Relaxed point defects in PAgSr2 (R-3m)

Each is one defect in a periodic cell, named by the atoms that it adds and removes. Nearby atoms may have rearranged, and its site needn't be the most stable one. Unless it was free, the lattice is the bulk crystal's, which may come from another functional.

One Ag vacancy (Ag15P16Sr32, net moment 1 μB), relaxed in r2SCAN:
63
Lattice="9.0165 -5.2057 -7.5064 0 10.4114 -7.5064 18.0331 10.4114 -7.5064" pbc="T T T"
Sr 13.521 7.806 -16.558
Sr 22.545 7.806 -16.558
Sr 18.033 15.622 -16.558
Sr 18.033 7.785 -16.549
Sr 15.758 11.725 -16.549
Sr 20.308 11.725 -16.549
P 15.785 9.113 -15.038
P 20.282 9.113 -15.038
P 18.033 13.008 -15.038
Sr 11.271 6.507 -13.479
Sr 15.776 6.514 -13.482
Sr 20.291 6.514 -13.482
Sr 24.795 6.507 -13.479
Sr 13.529 10.405 -13.482
Sr 18.033 10.411 -13.494
Sr 22.537 10.405 -13.482
Sr 15.786 14.315 -13.482
Sr 20.28 14.315 -13.482
Sr 18.033 18.22 -13.479
Ag 6.776 3.912 -11.254
Ag 11.257 3.912 -11.254
Ag 15.778 3.906 -11.26
Ag 20.288 3.906 -11.26
Ag 9.017 7.793 -11.254
Ag 13.525 7.809 -11.26
Ag 18.033 7.824 -11.265
Ag 11.272 11.711 -11.26
Ag 15.792 11.705 -11.265
Ag 20.274 11.705 -11.265
Ag 13.527 15.617 -11.26
Sr 9.017 -2.603 -9.04
Sr 6.77 1.302 -9.037
Sr 11.263 1.302 -9.037
Sr 4.512 5.212 -9.037
Sr 9.017 5.206 -9.025
Sr 13.521 5.212 -9.037
Sr 2.254 9.11 -9.04
Sr 6.759 9.104 -9.037
Sr 11.274 9.104 -9.037
Sr 15.779 9.11 -9.04
P 6.762 -1.3 -7.506
P 11.271 -1.3 -7.506
P 4.508 2.603 -7.506
P 9.017 2.609 -7.481
P 13.525 2.603 -7.506
P 2.255 6.506 -7.506
P 6.768 6.504 -7.481
P 11.265 6.504 -7.481
P 15.778 6.506 -7.506
P 4.509 10.411 -7.506
P 9.017 10.411 -7.506
P 13.524 10.411 -7.506
Sr 9.017 -0.005 -5.961
Sr 6.742 3.892 -5.97
Sr 11.291 3.892 -5.97
Sr 4.504 7.811 -5.961
Sr 9.017 7.832 -5.97
Sr 13.529 7.811 -5.961
Ag 4.508 -2.603 -3.753
Ag 6.761 1.3 -3.753
Ag 0 5.206 -3.753
Ag 4.506 5.206 -3.753
P 0 0 0
